Relaxed crystal structures

Na3VO4 (P-421c), no spin, relaxed in r2SCAN:
{"group": "P-42_1c", "cell": {"a": 5.725, "c": 6.221}, "sites": [["Na", "4d", 0, 0.5, 0.3598], ["Na", "2a", 0, 0, 0], ["V", "2b", 0, 0, 0.5], ["O", "8e", 0.2977, 0.3553, 0.1539]]}

Na3VO4 (Pnma), no spin, relaxed in r2SCAN:
{"group": "Pnma", "cell": {"a": 6.025, "b": 7.515, "c": 8.714}, "sites": [["Na", "8d", 0.1251, -0.0259, 0.2079], ["Na", "4c", 0.3369, 0.25, 0.4313], ["V", "4c", 0.3634, 0.25, -0.0111], ["O", "4c", 0.5828, 0.25, 0.8629], ["O", "4c", 0.4528, 0.25, 0.178], ["O", "8d", 0.2031, 0.0673, 0.9529]]}

K3VO4 (Pnma), no spin, relaxed in r2SCAN:
{"group": "Pnma", "cell": {"a": 7.735, "b": 8.708, "c": 8.241}, "sites": [["K", "8d", 0.0451, 0.0302, 0.2748], ["K", "4c", 0.3337, 0.25, 0.5354], ["V", "4c", 0.2799, 0.25, 0.0115], ["O", "4c", 0.486, 0.25, 0.9338], ["O", "4c", 0.291, 0.25, 0.2201], ["O", "8d", 0.174, 0.0869, 0.9519]]}

Ca3V2O8 (C2/c), relaxed in r2SCAN:
{"group": "C2/c", "cell": {"a": 9.744, "b": 5.557, "c": 12.589, "beta": 101.19}, "sites": [["Ca", "4e", 0, 0.226, 0.25], ["Ca", "8f", 0.0782, 0.2685, 0.548], ["V", "8f", 0.1951, 0.215, 0.8541], ["O", "8f", 0.1144, -0.0054, 0.9157], ["O", "8f", 0.1269, 0.3198, 0.1047], ["O", "8f", 0.1226, 0.4803, 0.8853], ["O", "8f", 0.1508, 0.1458, 0.7213]]}

Na4V2O7 (C2/c), relaxed in r2SCAN:
{"group": "C2/c", "cell": {"a": 5.643, "b": 9.336, "c": 14.609, "beta": 90.8}, "sites": [["Na", "4a", 0, 0, 0], ["Na", "4e", 0, 0.0102, 0.25], ["Na", "8f", -0.0317, 0.6947, 0.0876], ["V", "8f", -0.0254, 0.3487, 0.1408], ["O", "4e", 0, 0.2581, 0.25], ["O", "8f", 0.0523, 0.2275, 0.0617], ["O", "8f", 0.1588, 0.4903, 0.1365], ["O", "8f", 0.6904, 0.4007, 0.1253]]}

Na4V2O7 (C2), relaxed in r2SCAN:
{"group": "C2", "cell": {"a": 9.731, "b": 5.43, "c": 7.425, "beta": 91.85}, "sites": [["Na", "4c", 0.2728, 0.893, 0.874], ["Na", "4c", 0.3718, -0.1018, 0.3829], ["V", "4c", 0.0556, -0.0423, 0.2116], ["O", "2a", 0, 0.0977, 0], ["O", "4c", 0.928, 0.7827, 0.2855], ["O", "4c", 0.0925, 0.2025, 0.3435], ["O", "4c", 0.2024, 0.7999, 0.171]]}
